Relaxed structures from a DFT study of these cases:
- a Si dangling bond (backed by three C) with added SH near the interface of SiO2 on the polar faces of 4H-SiC
- a Si dangling bond (backed by three C) near the interface of SiO2 on the polar faces of 4H-SiC

They can include metastable forms and reference structures, such as a clean host or a free molecule. Learned potentials proposed many of the starting structures, and made any amorphous part.

A periodic cell (C91H8O63SSi120, charge +1, net moment 1 μB), relaxed in HSE06:
283
Lattice="11.0972 0 0 -0.4268 11.089 0 -0.8096 0.6209 25.9901" pbc="T T T"
C 4.068 4.626 0.518
C 3.175 7.616 0.64
C 7.969 1.04 0.742
C 4.942 1.625 0.655
C 0.975 5.292 0.732
C 6.162 6.856 0.715
C 8.281 9.023 0.716
C 10.857 0.106 0.778
C 1.893 2.373 0.77
C 10.02 3.044 0.801
C 7.038 3.883 0.791
C 9.19 6.059 0.814
C 0.188 8.282 0.816
C 5.311 9.809 0.791
C 2.324 10.553 0.769
Si 3.634 2.889 1.24
Si 2.757 5.843 1.178
Si 5.742 5.122 1.304
Si 4.881 8.078 1.341
Si 7.039 10.319 1.278
Si 1.466 0.653 1.389
Si 6.602 2.168 1.36
Si 0.612 3.57 1.394
Si 8.743 4.311 1.399
Si -0.22 6.576 1.444
Si 7.86 7.313 1.358
Si 1.901 8.811 1.351
Si 9.988 9.492 1.387
Si 4.04 11.035 1.368
Si 9.639 1.357 1.507
C 2.752 5.834 3.131
C 6.596 2.142 3.245
C 3.623 2.889 3.168
C 5.73 5.103 3.203
C 7.878 7.31 3.241
C 4.879 8.064 3.224
C 1.907 8.797 3.239
C 7.036 10.304 3.197
C 4.037 11.028 3.247
C 1.472 0.659 3.269
C 9.605 1.379 3.341
C 0.622 3.599 3.272
C 8.738 4.348 3.271
C -0.219 6.562 3.297
C 10.002 9.513 3.268
Si 5.311 3.378 3.844
Si 2.344 4.116 3.822
Si 4.449 6.332 3.824
Si 6.593 8.563 3.835
Si 6.172 0.42 3.862
Si 3.187 1.17 3.858
Si 0.213 1.886 3.924
Si 8.3 2.624 3.891
Si 10.447 4.834 3.894
Si 7.439 5.585 3.856
Si 1.499 7.063 3.852
Si 9.583 7.795 3.889
Si 3.608 9.299 3.866
Si 0.621 10.017 3.882
Si 8.727 10.741 3.9
C 5.311 3.371 5.746
C 2.343 4.116 5.736
C 7.44 5.585 5.748
C 4.451 6.334 5.729
C 1.493 7.064 5.75
C 6.587 8.556 5.736
C 6.167 0.407 5.756
C 3.183 1.164 5.763
C 0.201 1.887 5.799
C 8.295 2.622 5.772
C 10.442 4.839 5.774
C 9.583 7.797 5.773
C 3.605 9.295 5.761
C 0.621 10.02 5.778
C 8.722 10.745 5.781
Si 1.482 0.659 6.401
Si 9.577 1.385 6.38
Si 6.583 2.127 6.372
Si 3.611 2.884 6.384
Si 0.64 3.619 6.377
Si 8.725 4.35 6.367
Si 5.726 5.101 6.354
Si 2.761 5.835 6.378
Si -0.217 6.569 6.365
Si 7.861 7.318 6.354
Si 4.881 8.058 6.364
Si 1.906 8.789 6.385
Si 10.009 9.522 6.393
Si 7.012 10.268 6.39
Si 4.034 11.017 6.387
C 8.726 4.347 8.249
C 5.718 5.102 8.241
C -0.216 6.573 8.247
C 7.854 7.324 8.232
C 1.477 0.661 8.295
C 9.573 1.383 8.255
C 6.575 2.116 8.257
C 3.609 2.877 8.288
C 0.642 3.619 8.259
C 2.754 5.833 8.281
C 4.878 8.056 8.263
C 1.903 8.788 8.281
C 10.007 9.527 8.281
C 7.008 10.271 8.283
C 4.028 11.011 8.288
Si 10.037 3.097 8.841
Si 6.984 3.848 8.825
Si 9.154 6.106 8.81
Si 7.87 0.909 8.905
Si 4.877 1.642 8.933
Si 1.906 2.392 8.92
Si 4.026 4.6 8.913
Si 1.048 5.336 8.902
Si 6.155 6.822 8.874
Si 3.182 7.557 8.91
Si 0.193 8.294 8.89
Si 8.29 9.038 8.89
Si 5.303 9.775 8.913
Si 2.327 10.512 8.914
Si -0.669 11.259 8.899
C 10.048 3.086 10.706
C 6.972 3.837 10.677
C 9.146 6.111 10.661
C 7.873 0.913 10.817
C 1.901 2.4 10.832
C 4.024 4.601 10.831
C 1.043 5.333 10.82
C 6.149 6.819 10.771
C 3.18 7.557 10.826
C 0.184 8.287 10.788
C 8.285 9.037 10.787
C 5.3 9.773 10.821
C 2.319 10.51 10.814
C -0.674 11.269 10.793
C 4.872 1.639 10.865
Si 8.721 4.342 11.075
Si 1.462 0.667 11.402
Si 9.58 1.418 11.442
Si 6.599 2.152 11.436
Si 5.762 5.082 11.374
Si 2.751 5.836 11.45
Si -0.275 6.551 11.359
Si 7.861 7.291 11.359
Si 1.884 8.785 11.414
Si 10.001 9.54 11.373
Si 7.011 10.273 11.424
Si 3.595 2.888 11.494
Si 0.597 3.61 11.453
Si 4.892 8.049 11.45
Si 4.018 10.987 11.474
C 8.725 4.326 12.8
C 10 9.558 13.248
C 1.468 0.668 13.265
C 5.805 5.068 13.252
C -0.318 6.525 13.273
C 7.865 7.259 13.253
C 1.86 8.777 13.327
C 7.008 10.271 13.315
C 9.576 1.447 13.426
C 6.616 2.162 13.366
C 0.559 3.619 13.423
C 2.762 5.853 13.398
C 4.905 8.041 13.396
C 4.014 10.965 13.402
C 3.58 2.907 13.461
Si 10.171 4.77 13.831
Si 7.623 5.425 13.773
Si 1.383 7.054 13.835
Si 9.542 7.82 13.78
Si 8.343 2.87 13.863
Si 5.353 3.397 13.945
Si 4.563 6.286 13.928
Si 6.642 8.523 13.94
Si 0.595 10.049 13.871
Si 8.71 10.775 13.914
Si 6.167 0.422 13.963
Si 3.159 1.132 13.957
Si 0.215 1.862 13.996
Si 3.563 9.205 14.029
Si 2.251 4.165 14.052
C 8.704 4.402 15.119
O 9.445 7.943 15.416
O 4.843 6.134 15.549
O 0.656 10.194 15.531
O 8.713 10.515 15.548
O 6.081 0.438 15.583
O 2.957 1 15.586
O 5.564 3.602 15.569
O 6.944 8.568 15.579
O 0.435 1.638 15.656
O 2.056 4.447 15.684
O 3.347 8.918 15.653
S 0.579 6.995 15.955
Si 8.427 9.019 16.115
Si 1.538 0.531 16.222
H 8.688 4.442 16.204
H 0.663 8.309 16.274
Si 5.268 4.884 16.504
Si 6.274 0.755 17.143
H 10.422 1.743 17.099
Si 2.51 5.066 17.117
O 2.639 6.711 17.085
Si 3.204 8.259 17.133
O 7.496 1.791 17.307
O 3.979 4.503 17.404
O 6.346 5.265 17.634
O 8.794 8.916 17.658
O 4.938 1.437 17.765
O 4.644 8.225 17.801
O 1.265 11.449 17.813
O 6.174 10.417 17.858
O 10.048 1.512 17.958
O 2.13 9.05 18.055
Si 8.645 2.147 18.389
O 1.597 4.601 18.353
O 8.777 3.768 18.499
O 9.022 6.464 18.683
Si 5.683 9.1 18.664
Si 8.46 7.966 18.926
Si 1.54 10.294 18.945
O 6.855 8.068 19.054
Si 4.613 2.213 19.157
Si 5.947 5.027 19.234
O 3.053 2.609 19.286
O 5.558 3.475 19.404
Si 8.762 5.061 19.475
Si 1.949 3.706 19.685
H 4.889 5.925 19.687
O 0.138 9.991 19.664
O 8.193 1.457 19.779
O 4.958 9.584 19.998
O 7.287 5.235 20.113
O 2.59 10.633 20.138
O 0.587 2.999 20.188
O 9.13 8.574 20.239
O 5.007 1.173 20.314
O 9.848 4.84 20.636
Si 4.124 10.769 20.687
Si -0.953 9.679 20.822
O 2.486 4.657 20.901
Si 8.706 1.153 21.277
Si -0.464 3.582 21.294
O 9.282 10.964 21.281
O 9.587 2.444 21.718
O 1.072 6.684 21.769
O -0.205 9.006 22.084
O 7.389 0.924 22.21
Si 1.686 5.242 22.195
O 4.562 10.67 22.236
O 0.456 4.197 22.492
Si 0.214 7.619 22.776
Si 5.661 11.533 23.081
O 9.986 6.779 23.221
O 2.553 5.505 23.529
O 5.245 1.577 23.831
O 8.842 4.453 24.124
O 1.159 7.901 24.06
O 4.124 3.695 24.24
O 9.755 2.022 24.333
O 5.092 5.988 24.332
O 3.944 8.178 24.288
O 6.681 8.25 24.302
O 2.383 10.104 24.347
O 6.191 10.664 24.318
O 0.01 11.254 24.348
O 2.648 1.568 24.376
O 8.729 10.364 24.358
Si 9.597 5.869 24.493
Si 3.697 5.169 24.628
Si 4.096 2.197 24.759
Si 5.327 7.511 24.839
Si 2.45 8.554 24.783
Si 7.33 9.668 24.854
Si 1.509 11.316 24.917
Si 9.641 11.623 24.907
Si 8.802 3.115 25.068
O -0.093 5.66 25.312
O 7.45 2.141 25.358
O 8.558 6.755 25.372
H 1.001 3.001 25.666
H 6.259 4.492 25.687
H -0.642 8.858 25.711
H 4.469 10.439 25.688

A periodic cell (C91H8O63SSi120), relaxed in HSE06:
283
Lattice="11.0972 0 0 -0.4268 11.089 0 -0.8096 0.6209 25.9901" pbc="T T T"
C 4.064 4.627 0.512
C 3.174 7.614 0.64
C 7.971 1.038 0.739
C 4.94 1.627 0.656
C 0.974 5.29 0.73
C 6.161 6.854 0.711
C 8.28 9.021 0.71
C 10.857 0.103 0.775
C 1.893 2.37 0.768
C 10.021 3.041 0.8
C 7.037 3.879 0.786
C 9.189 6.057 0.81
C 0.188 8.279 0.813
C 5.311 9.807 0.786
C 2.325 10.55 0.767
Si 3.632 2.889 1.239
Si 2.756 5.841 1.179
Si 5.74 5.119 1.299
Si 4.881 8.076 1.339
Si 7.04 10.316 1.276
Si 1.465 0.65 1.388
Si 6.602 2.165 1.358
Si 0.613 3.568 1.393
Si 8.742 4.308 1.395
Si -0.222 6.573 1.442
Si 7.859 7.311 1.354
Si 1.9 8.808 1.351
Si 9.987 9.489 1.383
Si 4.04 11.033 1.366
Si 9.639 1.354 1.506
C 2.751 5.828 3.129
C 6.596 2.136 3.241
C 3.622 2.884 3.166
C 5.729 5.097 3.198
C 7.877 7.305 3.236
C 4.879 8.059 3.22
C 1.906 8.791 3.237
C 7.035 10.299 3.194
C 4.037 11.022 3.244
C 1.471 0.653 3.266
C 9.605 1.373 3.338
C 0.622 3.594 3.269
C 8.737 4.343 3.266
C -0.22 6.557 3.294
C 10.001 9.507 3.263
Si 5.31 3.372 3.843
Si 2.343 4.111 3.824
Si 4.448 6.327 3.823
Si 6.592 8.557 3.834
Si 6.172 0.413 3.862
Si 3.187 1.164 3.858
Si 0.213 1.879 3.924
Si 8.3 2.618 3.89
Si 10.446 4.828 3.893
Si 7.438 5.58 3.853
Si 1.498 7.057 3.852
Si 9.582 7.789 3.888
Si 3.607 9.293 3.866
Si 0.62 10.011 3.882
Si 8.726 10.735 3.9
C 5.31 3.362 5.741
C 2.343 4.107 5.733
C 7.439 5.577 5.742
C 4.45 6.325 5.725
C 1.492 7.055 5.746
C 6.586 8.548 5.732
C 6.166 0.398 5.753
C 3.183 1.154 5.759
C 0.201 1.877 5.796
C 8.295 2.613 5.767
C 10.441 4.83 5.769
C 9.582 7.789 5.768
C 3.604 9.286 5.758
C 0.619 10.011 5.775
C 8.721 10.736 5.778
Si 1.482 0.648 6.404
Si 9.576 1.377 6.381
Si 6.583 2.118 6.371
Si 3.611 2.874 6.385
Si 0.639 3.61 6.377
Si 8.725 4.341 6.366
Si 5.725 5.092 6.355
Si 2.76 5.826 6.38
Si -0.219 6.56 6.367
Si 7.859 7.31 6.355
Si 4.88 8.049 6.367
Si 1.905 8.78 6.387
Si 10.007 9.513 6.395
Si 7.011 10.259 6.391
Si 4.032 11.006 6.389
C 8.725 4.335 8.24
C 5.719 5.091 8.236
C -0.218 6.562 8.242
C 7.852 7.315 8.227
C 1.478 0.646 8.294
C 9.572 1.372 8.251
C 6.575 2.104 8.251
C 3.608 2.863 8.282
C 0.641 3.607 8.253
C 2.753 5.822 8.277
C 4.877 8.044 8.261
C 1.902 8.775 8.277
C 10.005 9.516 8.277
C 7.007 10.26 8.281
C 4.026 10.997 8.286
Si 10.036 3.086 8.842
Si 6.984 3.835 8.825
Si 9.15 6.094 8.808
Si 7.869 0.897 8.908
Si 4.878 1.627 8.932
Si 1.904 2.379 8.923
Si 4.026 4.587 8.912
Si 1.047 5.324 8.904
Si 6.154 6.81 8.878
Si 3.179 7.545 8.917
Si 0.192 8.283 8.893
Si 8.289 9.026 8.894
Si 5.302 9.762 8.917
Si 2.325 10.494 8.925
Si -0.669 11.248 8.901
C 10.048 3.074 10.701
C 6.973 3.821 10.671
C 9.14 6.099 10.65
C 7.873 0.9 10.814
C 1.899 2.383 10.827
C 4.024 4.583 10.817
C 1.039 5.321 10.811
C 6.149 6.805 10.77
C 3.178 7.541 10.828
C 0.182 8.277 10.78
C 8.284 9.024 10.787
C 5.301 9.756 10.819
C 2.316 10.484 10.825
C -0.676 11.256 10.789
C 4.875 1.617 10.852
Si 8.722 4.332 11.078
Si 1.461 0.649 11.408
Si 9.581 1.409 11.444
Si 6.598 2.137 11.439
Si 5.76 5.065 11.372
Si -0.282 6.543 11.357
Si 7.861 7.277 11.369
Si 1.875 8.753 11.444
Si 10.002 9.528 11.379
Si 7.009 10.259 11.431
Si 3.6 2.865 11.482
Si 0.596 3.601 11.46
Si 2.749 5.816 11.452
Si 4.89 8.034 11.46
Si 4.019 10.968 11.481
C 8.731 4.317 12.799
C 5.804 5.049 13.243
C -0.329 6.519 13.235
C 9.999 9.548 13.244
C 1.466 0.645 13.264
C 7.868 7.246 13.261
C 7.006 10.261 13.317
C 9.578 1.44 13.415
C 6.617 2.149 13.364
C 3.595 2.867 13.417
C 0.566 3.612 13.423
C 2.766 5.817 13.372
C 4.904 8.025 13.398
C 1.841 8.721 13.366
C 4.016 10.941 13.405
Si 10.174 4.782 13.847
Si 7.619 5.409 13.773
Si 9.553 7.808 13.795
Si 3.159 1.109 13.948
Si 8.345 2.863 13.858
Si 5.346 3.381 13.943
Si 4.556 6.264 13.918
Si 1.361 6.964 13.899
Si 0.592 10.021 13.897
Si 8.713 10.769 13.907
Si 6.166 0.411 13.975
Si 0.219 1.854 13.993
Si 2.292 4.119 14.033
Si 6.644 8.51 13.952
Si 3.55 9.179 14.043
C 8.691 4.386 15.113
O 9.478 7.971 15.418
O 4.84 6.122 15.527
O 0.645 10.196 15.542
O 8.714 10.534 15.54
O 6.092 0.463 15.598
O 2.957 0.99 15.576
O 0.431 1.638 15.65
O 5.513 3.589 15.567
O 6.963 8.577 15.585
O 2.269 4.299 15.653
O 3.333 8.931 15.654
S 0.616 6.338 15.953
Si 8.456 9.03 16.105
Si 1.535 0.53 16.217
H 8.671 4.43 16.197
Si 5.192 4.869 16.512
H 0.359 7.529 16.514
Si 6.301 0.838 17.148
H 10.427 1.764 17.092
Si 2.447 5.198 17.057
Si 3.236 8.318 17.165
O 7.496 1.911 17.286
O 2.888 6.767 17.271
O 3.919 4.533 17.43
O 6.318 5.263 17.603
O 8.82 8.956 17.653
O 4.952 1.484 17.783
O 4.7 8.485 17.763
O 1.258 11.489 17.814
O 6.301 10.558 17.915
O 10.04 1.55 17.95
O 2.13 9.096 18.069
O 1.559 4.648 18.312
Si 8.651 2.213 18.379
O 8.803 3.826 18.51
O 9.024 6.515 18.69
Si 5.75 9.241 18.679
Si 8.475 8.022 18.923
Si 1.55 10.335 18.942
O 6.876 8.155 19.068
Si 4.585 2.28 19.157
Si 5.911 5.087 19.201
O 3.017 2.639 19.279
O 5.517 3.543 19.432
Si 8.743 5.119 19.479
Si 1.925 3.768 19.627
H 4.88 6.018 19.65
O 0.158 10.055 19.696
O 8.195 1.518 19.771
O 5.037 9.703 20.031
O 7.256 5.293 20.084
O 2.608 10.673 20.136
O 0.559 3.072 20.162
O 9.155 8.615 20.241
O 4.98 1.263 20.341
O 9.803 4.898 20.669
Si 4.13 10.846 20.691
Si -0.944 9.728 20.829
O 2.47 4.703 20.868
Si 8.707 1.201 21.266
Si -0.477 3.636 21.279
O 9.277 11.008 21.287
O 9.589 2.487 21.721
O 1.067 6.728 21.764
O -0.219 9.046 22.108
O 7.392 0.966 22.209
Si 1.684 5.279 22.166
O 4.539 10.738 22.253
O 0.452 4.242 22.481
Si 0.204 7.648 22.774
Si 5.668 11.569 23.08
O 9.982 6.797 23.224
O 2.557 5.535 23.505
O 5.275 1.61 23.865
O 8.847 4.455 24.125
O 1.146 7.911 24.069
O 4.088 3.699 24.234
O 9.767 2.024 24.332
O 5.093 5.983 24.332
O 3.939 8.169 24.288
O 6.676 8.252 24.299
O 6.197 10.671 24.302
O 0.014 11.251 24.349
O 2.657 1.559 24.373
O 2.389 10.101 24.35
O 8.732 10.363 24.357
Si 9.601 5.874 24.486
Si 3.684 5.18 24.613
Si 4.094 2.205 24.761
Si 5.326 7.508 24.835
Si 2.446 8.55 24.782
Si 7.327 9.673 24.846
Si 1.514 11.311 24.916
Si 9.644 11.622 24.902
Si 8.811 3.115 25.065
O -0.092 5.659 25.31
O 7.465 2.134 25.358
O 8.558 6.755 25.369
H 1 2.999 25.664
H 6.257 4.487 25.682
H -0.642 8.854 25.709
H 4.471 10.437 25.684

A periodic cell (C91H8O63SSi120), relaxed in HSE06:
283
Lattice="11.0972 0 0 -0.4268 11.089 0 -0.8096 0.6209 25.9901" pbc="T T T"
C 4.063 4.631 0.516
C 3.17 7.62 0.638
C 7.966 1.045 0.741
C 4.938 1.63 0.655
C 0.971 5.296 0.731
C 6.157 6.86 0.713
C 8.277 9.027 0.714
C 10.854 0.11 0.778
C 1.889 2.377 0.77
C 10.016 3.049 0.802
C 7.034 3.887 0.789
C 9.186 6.064 0.812
C 0.184 8.286 0.814
C 5.307 9.813 0.789
C 2.32 10.558 0.769
Si 3.63 2.893 1.241
Si 2.753 5.848 1.179
Si 5.738 5.126 1.303
Si 4.877 8.082 1.34
Si 7.036 10.324 1.278
Si 1.462 0.658 1.391
Si 6.599 2.172 1.36
Si 0.609 3.575 1.395
Si 8.739 4.316 1.399
Si -0.225 6.581 1.444
Si 7.856 7.318 1.357
Si 1.896 8.815 1.352
Si 9.984 9.496 1.387
Si 4.036 11.04 1.369
Si 9.635 1.361 1.508
C 2.749 5.838 3.13
C 6.594 2.147 3.243
C 3.62 2.893 3.167
C 5.727 5.107 3.201
C 7.875 7.315 3.238
C 4.876 8.068 3.222
C 1.904 8.801 3.238
C 7.034 10.309 3.195
C 4.034 11.032 3.246
C 1.469 0.663 3.268
C 9.602 1.383 3.34
C 0.619 3.604 3.27
C 8.735 4.353 3.269
C -0.222 6.567 3.296
C 9.999 9.517 3.266
Si 5.308 3.382 3.846
Si 2.341 4.12 3.825
Si 4.446 6.337 3.825
Si 6.59 8.567 3.836
Si 6.17 0.424 3.864
Si 3.184 1.174 3.861
Si 0.21 1.89 3.926
Si 8.297 2.628 3.894
Si 10.444 4.839 3.896
Si 7.436 5.59 3.857
Si 1.496 7.067 3.854
Si 9.58 7.799 3.891
Si 3.605 9.303 3.868
Si 0.618 10.021 3.885
Si 8.724 10.745 3.903
C 5.309 3.374 5.744
C 2.341 4.12 5.734
C 7.438 5.59 5.746
C 4.449 6.338 5.727
C 1.491 7.068 5.748
C 6.586 8.56 5.734
C 6.166 0.41 5.754
C 3.181 1.168 5.762
C 0.199 1.891 5.798
C 8.294 2.625 5.772
C 10.44 4.844 5.772
C 9.581 7.802 5.771
C 3.603 9.299 5.76
C 0.618 10.024 5.777
C 8.72 10.748 5.781
Si 1.479 0.663 6.405
Si 9.576 1.389 6.385
Si 6.581 2.131 6.375
Si 3.61 2.887 6.387
Si 0.638 3.623 6.38
Si 8.724 4.355 6.371
Si 5.724 5.105 6.357
Si 2.759 5.838 6.381
Si -0.219 6.573 6.37
Si 7.86 7.323 6.358
Si 4.88 8.062 6.367
Si 1.904 8.793 6.389
Si 10.007 9.526 6.399
Si 7.01 10.271 6.394
Si 4.033 11.021 6.39
C 8.726 4.351 8.246
C 5.718 5.105 8.237
C -0.217 6.577 8.245
C 7.854 7.329 8.231
C 1.475 0.665 8.294
C 9.574 1.385 8.255
C 6.575 2.119 8.256
C 3.609 2.881 8.285
C 0.641 3.623 8.257
C 2.752 5.837 8.277
C 4.878 8.06 8.26
C 1.901 8.793 8.279
C 10.006 9.531 8.281
C 7.008 10.274 8.283
C 4.029 11.016 8.285
Si 10.037 3.099 8.847
Si 6.985 3.851 8.827
Si 9.154 6.11 8.816
Si 7.871 0.912 8.91
Si 4.877 1.646 8.938
Si 1.905 2.397 8.925
Si 4.025 4.604 8.915
Si 1.047 5.341 8.908
Si 6.154 6.826 8.877
Si 3.18 7.56 8.913
Si 0.192 8.297 8.9
Si 8.291 9.041 8.898
Si 5.301 9.778 8.918
Si 2.327 10.518 8.917
Si -0.669 11.26 8.909
C 10.049 3.087 10.707
C 6.973 3.839 10.674
C 9.146 6.115 10.66
C 7.876 0.915 10.815
C 1.902 2.406 10.829
C 4.024 4.607 10.822
C 1.041 5.338 10.817
C 6.149 6.823 10.765
C 3.179 7.561 10.816
C 0.185 8.29 10.79
C 8.287 9.039 10.79
C 5.299 9.775 10.821
C 2.321 10.519 10.806
C -0.674 11.267 10.801
C 4.872 1.643 10.865
Si 8.722 4.346 11.079
Si 1.466 0.673 11.408
Si 6.602 2.152 11.437
Si 5.762 5.087 11.373
Si -0.276 6.553 11.382
Si 7.86 7.293 11.369
Si 1.889 8.795 11.418
Si 10.003 9.534 11.398
Si 7.011 10.274 11.43
Si 9.582 1.419 11.452
Si 3.595 2.897 11.499
Si 0.599 3.617 11.459
Si 2.749 5.842 11.456
Si 4.888 8.048 11.455
Si 4.017 10.989 11.484
C 8.727 4.327 12.801
C 5.807 5.069 13.246
C 1.473 0.679 13.263
C -0.317 6.521 13.277
C 7.862 7.262 13.251
C 1.87 8.793 13.296
C 10.004 9.548 13.273
C 7.008 10.273 13.311
C 9.58 1.446 13.432
C 6.623 2.158 13.356
C 0.562 3.625 13.418
C 2.759 5.864 13.376
C 4.898 8.032 13.39
C 4.016 10.967 13.411
C 3.583 2.92 13.46
Si 10.178 4.781 13.827
Si 7.623 5.431 13.771
Si 9.545 7.805 13.834
Si 8.347 2.873 13.863
Si 5.364 3.396 13.932
Si 4.547 6.274 13.924
Si 1.378 7.078 13.876
Si 6.626 8.524 13.94
Si 0.607 10.051 13.882
Si 8.713 10.768 13.924
Si 6.168 0.421 13.969
Si 3.163 1.145 13.959
Si 0.223 1.872 14
Si 3.554 9.193 14.043
Si 2.247 4.194 14.06
C 8.707 4.406 15.116
O 9.286 7.882 15.44
O 5.629 3.578 15.547
O 4.795 6.069 15.544
O 0.674 10.267 15.517
O 6.087 0.451 15.589
O 2.972 1.052 15.591
O 6.854 8.617 15.582
O 8.688 10.507 15.552
O 0.447 1.684 15.664
O 2.036 4.504 15.681
O 3.359 8.877 15.654
S 0.818 7.52 15.87
Si 8.358 9.015 16.118
Si 1.554 0.571 16.227
H 8.685 4.446 16.201
H 0.222 6.351 16.156
Si 5.237 4.822 16.498
H 10.425 1.774 17.093
Si 2.537 5.029 17.147
Si 3.144 8.184 17.142
Si 6.27 0.768 17.151
O 7.489 1.813 17.308
O 3.962 4.302 17.346
O 2.836 6.594 17.368
O 6.286 5.253 17.641
O 8.723 8.948 17.666
O 4.936 1.456 17.773
O 4.629 8.299 17.755
O 1.279 11.467 17.818
O 6.18 10.454 17.9
O 10.049 1.553 17.954
O 2.154 9.05 18.106
O 1.581 4.503 18.339
Si 8.639 2.172 18.382
O 8.755 3.794 18.499
O 8.991 6.489 18.696
Si 5.649 9.117 18.655
Si 8.418 7.992 18.928
Si 1.543 10.296 18.939
O 6.815 8.078 19.076
Si 4.605 2.211 19.173
Si 5.907 5.034 19.242
O 3.04 2.565 19.356
O 5.529 3.483 19.451
Si 8.73 5.085 19.477
Si 1.925 3.668 19.696
H 4.843 5.929 19.69
O 0.13 10.018 19.662
O 8.196 1.482 19.777
O 4.931 9.576 20.01
O 7.253 5.252 20.114
O 0.557 2.985 20.221
O 9.107 8.6 20.238
O 2.567 10.662 20.161
O 5.028 1.162 20.315
O 9.817 4.85 20.64
Si 4.107 10.769 20.686
Si -0.962 9.698 20.807
O 2.454 4.646 20.903
Si 8.695 1.166 21.275
Si -0.496 3.595 21.303
O 9.279 10.985 21.288
O 9.553 2.464 21.744
O 1.064 6.695 21.769
O -0.221 9.018 22.077
O 7.378 0.925 22.208
Si 1.665 5.247 22.19
O 4.541 10.675 22.244
O 0.422 4.221 22.503
Si 0.204 7.634 22.767
Si 5.648 11.534 23.073
O 9.979 6.792 23.222
O 2.539 5.505 23.526
O 5.244 1.582 23.837
O 8.838 4.46 24.127
O 1.149 7.915 24.056
O 4.118 3.7 24.241
O 9.759 2.03 24.34
O 5.082 5.993 24.329
O 3.936 8.181 24.287
O 6.675 8.254 24.301
O 6.183 10.668 24.315
O 2.643 1.575 24.378
O 2.382 10.112 24.35
O 8.723 10.371 24.359
O 0.006 11.256 24.35
Si 9.596 5.877 24.489
Si 3.686 5.174 24.622
Si 4.092 2.202 24.758
Si 5.32 7.516 24.837
Si 2.441 8.559 24.78
Si 7.322 9.675 24.851
Si 1.506 11.321 24.918
Si 9.638 11.627 24.907
Si 8.801 3.121 25.069
O -0.096 5.667 25.311
O 7.449 2.146 25.357
O 8.555 6.762 25.371
H 0.997 3.006 25.666
H 6.254 4.496 25.685
H -0.646 8.862 25.71
H 4.465 10.444 25.687
